Relaxed point defects in GaTe (C2/m)

Each is one defect in a periodic cell, named by the atoms that it adds and removes. Nearby atoms may have rearranged, and its site needn't be the most stable one. Unless it was free, the lattice is the bulk crystal's, which may come from another functional.

One Te vacancy (Ga24Te23, charge +1, atomic moments summing to 0.4 μB), relaxed in r2SCAN+rVV10:
47
Lattice="-8.7916 -6.1256 -0.0165 -2.7894 4.0837 10.1613 -6.0022 6.1256 -10.1778" pbc="T T T"
Te -12.195 2.018 -9.723
Ga -13.899 -0.034 -9.22
Ga -11.294 2.001 -7.254
Te -9.722 4.13 -6.889
Ga -4.524 3.905 -5.916
Ga -13.251 2.292 -5.843
Ga -10.026 0.01 -4.268
Ga -10.089 4.08 -4.266
Te -5.086 4.097 -3.367
Te -8.584 -2.047 -3.334
Te -5.123 0.01 -3.309
Te -13.902 1.993 -3.34
Te -8.6 2.056 -3.339
Te -8.65 6.109 -3.321
Ga -12.15 -0.022 -3.103
Ga -3.379 2.001 -3.091
Ga -12.216 4.098 -3.094
Ga -9.666 -2.069 -0.856
Ga -9.694 2.032 -0.87
Ga -9.727 6.123 -0.849
Te -11.381 -0.021 -0.556
Te -11.423 4.065 -0.551
Te -2.629 2.057 -0.526
Te -14.981 2.013 0.396
Te -6.226 0.013 0.497
Te -6.237 4.077 0.492
Ga -7.895 -2.054 0.803
Ga -7.953 2.047 0.81
Ga -7.937 6.131 0.787
Ga -14.084 2.066 2.885
Ga -5.454 0.022 3.046
Ga -5.443 4.083 3.038
Te -8.942 -2.111 3.3
Te -12.482 -0.042 3.276
Te -9.053 2.048 3.285
Te -3.741 2.038 3.325
Te -12.414 4.078 3.255
Te -8.993 6.206 3.281
Ga -7.562 0.028 4.238
Ga -7.569 4.072 4.225
Ga -12.812 -0.013 5.921
Ga -4.077 2.067 5.96
Te -11.388 -2.06 6.928
Te -7.923 0.002 6.858
Ga -6.21 2.042 7.108
Ga -3.728 4.074 9.442
Te -5.44 2.035 9.668

Te in place of one Ga atom (Ga23Te25, charge -6, atomic moments summing to 0.6 μB), loosely relaxed in r2SCAN+rVV10:
48
Lattice="-8.7916 -6.1256 -0.0165 -2.7894 4.0837 10.1613 -6.0022 6.1256 -10.1778" pbc="T T T"
Ga -13.988 -0.098 -9.342
Ga -11.509 1.948 -7.004
Te -9.775 3.966 -6.855
Te -6.173 6.003 -6.825
Ga -4.712 3.805 -6.026
Ga -13.674 2.055 -5.949
Ga -10.087 -0.047 -4.216
Ga -10.093 4.072 -4.209
Te -5.128 3.989 -3.384
Te -8.854 6.188 -3.369
Te -13.978 1.962 -3.297
Te -8.672 2.018 -3.248
Te -8.647 -2.01 -3.145
Ga -12.254 -0.103 -3.141
Ga -12.239 3.991 -3.076
Te -5.389 0.018 -2.985
Ga -3.415 1.845 -3.042
Ga -9.746 6.108 -0.912
Ga -9.797 -2.033 -0.771
Ga -9.728 1.951 -0.699
Te -11.562 -0.02 -0.557
Te -11.465 4.036 -0.506
Te -2.619 2.029 -0.341
Te -6.487 4.04 0.167
Te -15.111 1.92 0.471
Te -6.377 -4.075 0.602
Te -6.283 -0.036 0.694
Ga -8.094 6.042 0.836
Ga -8.079 -1.984 0.938
Ga -7.98 2.041 1.037
Ga -3.996 4.261 1.952
Ga -14.1 1.459 3.03
Ga -5.429 -0.113 3.24
Te -11.507 0.786 3.215
Te -9.265 6.149 3.184
Te -12.693 3.95 3.312
Te -9.174 -1.997 3.419
Te -3.528 1.703 3.377
Te -8.448 2.326 3.587
Te -5.843 4.691 3.998
Ga -7.577 0.005 4.328
Ga -4.672 2.756 5.494
Ga -12.939 0.022 5.634
Te -11.519 -2.051 6.811
Te -7.922 -0.063 6.966
Ga -6.424 2.175 7.106
Ga -3.732 4.076 9.321
Te -5.469 2.046 9.634
